Relaxed structures: Cd0.1875Mg0.8125Te/Hg0.6875Cd0.125Mg0.1875Te on CdTe(001)

Each layer is strained to the substrate's lattice, and an alloy is one quasirandom cell.

Bulk Hg0.6875Cd0.125Mg0.1875Te, strained in its (001) plane (2 Cd, 11 Hg, 3 Mg and 16 Te atoms), relaxed in r2SCAN+rVV10:
32
Lattice="9.232 0 0 0 9.232 0 0 0 13.0173" pbc="T T T"
Hg 0.002 4.619 0.806
Hg 4.622 4.625 0.81
Mg 4.607 9.227 0.812
Hg 9.225 9.224 0.807
Te 2.324 0.003 2.415
Te 2.31 4.618 2.44
Te 6.89 9.226 2.42
Te 6.929 4.617 2.451
Hg 2.311 2.304 4.069
Hg 6.915 2.299 4.071
Hg 2.317 6.932 4.065
Cd 6.916 6.932 4.068
Te 4.613 2.29 5.728
Te 9.229 2.306 5.697
Te 9.231 6.921 5.686
Te 4.624 6.951 5.722
Mg 4.623 0.004 7.321
Cd 4.626 4.62 7.322
Hg 9.228 4.616 7.33
Hg 9.224 9.227 7.328
Te 2.333 0.002 8.921
Te 2.315 4.615 8.95
Te 6.919 4.64 8.977
Te 6.891 9.198 8.95
Hg 2.315 2.301 10.575
Hg 6.914 2.297 10.576
Hg 2.323 6.932 10.576
Mg 6.922 6.928 10.577
Te 0 2.306 12.196
Te 4.612 2.285 12.232
Te 9.215 6.922 12.173
Te 4.652 6.958 12.205

A superlattice of the two layers (7 Cd, 17 Hg, 24 Mg and 48 Te atoms), relaxed in r2SCAN:
96
Lattice="9.232 0 0 0 9.232 0 0 0 38.7032" pbc="T T T"
Mg 0.002 4.618 0.837
Mg 4.614 4.619 0.824
Cd 0.001 9.23 0.838
Mg 4.613 9.229 0.818
Te 2.344 -0.001 2.446
Te 6.886 0 2.444
Te 2.312 4.616 2.412
Te 6.92 4.616 2.41
Mg 2.323 2.316 4.006
Mg 6.908 2.316 4.005
Mg 2.323 6.915 4.006
Mg 6.908 6.916 4.005
Te -0.001 2.309 5.554
Te 4.616 2.311 5.608
Te 4.616 6.921 5.608
Te 9.231 6.923 5.554
Cd -0.001 0 7.207
Mg 4.615 0 7.186
Cd -0.001 4.616 7.209
Mg 4.615 4.616 7.19
Te 2.342 0 8.817
Te 6.889 0 8.817
Te 2.343 4.616 8.815
Te 6.888 4.616 8.815
Mg 2.316 2.309 10.391
Mg 6.914 2.309 10.391
Mg 2.316 6.924 10.391
Mg 6.914 6.924 10.391
Te 4.615 2.31 11.986
Te 9.231 2.342 11.952
Te 4.615 6.923 11.987
Te 9.231 6.891 11.952
Mg 4.615 0.001 13.56
Cd 9.231 0.001 13.565
Mg 4.615 4.616 13.57
Mg 9.231 4.617 13.581
Te 2.338 0.001 15.18
Te 6.892 0.001 15.181
Te 2.31 4.616 15.157
Te 6.919 4.616 15.157
Mg 2.319 2.316 16.746
Mg 6.91 2.317 16.747
Mg 2.319 6.917 16.743
Mg 6.91 6.917 16.744
Te 4.614 2.272 18.33
Te 9.231 2.31 18.293
Te 9.231 6.919 18.291
Te 4.614 6.967 18.33
Mg 4.613 0.005 19.956
Hg 0.002 4.615 19.957
Hg 4.618 4.62 19.952
Hg 9.228 9.23 19.95
Te 2.33 0.004 21.565
Te 2.31 4.613 21.6
Te 6.924 4.616 21.6
Te 6.893 9.226 21.565
Hg 2.31 2.298 23.235
Hg 6.914 2.296 23.228
Hg 2.318 6.934 23.224
Cd 6.916 6.934 23.222
Te 9.23 6.92 24.849
Te 4.615 2.285 24.898
Te 9.224 2.305 24.867
Te 4.626 6.954 24.887
Mg 4.626 0.001 26.492
Cd 4.628 4.621 26.491
Hg 9.226 4.617 26.506
Hg 9.221 9.224 26.504
Te 2.338 0.002 28.093
Te 2.318 4.616 28.128
Te 6.886 9.19 28.128
Te 6.917 4.64 28.159
Hg 2.317 2.299 29.757
Hg 6.911 2.292 29.757
Hg 2.328 6.935 29.759
Mg 6.925 6.926 29.761
Te 0 2.302 31.383
Te 4.612 2.28 31.423
Te 9.216 6.927 31.357
Te 4.66 6.965 31.392
Hg 0.001 4.622 33.009
Hg 4.624 4.628 33.014
Mg 4.61 9.225 33.027
Hg 9.224 9.223 33.026
Te 2.329 0 34.637
Te 2.311 4.621 34.649
Te 6.887 9.228 34.642
Te 6.93 4.619 34.662
Hg 2.314 2.307 36.289
Hg 6.916 2.302 36.296
Hg 2.316 6.929 36.294
Cd 6.92 6.932 36.294
Te 0.002 2.332 37.938
Te 9.227 6.899 37.935
Te 4.612 2.309 37.964
Te 4.626 6.923 37.959
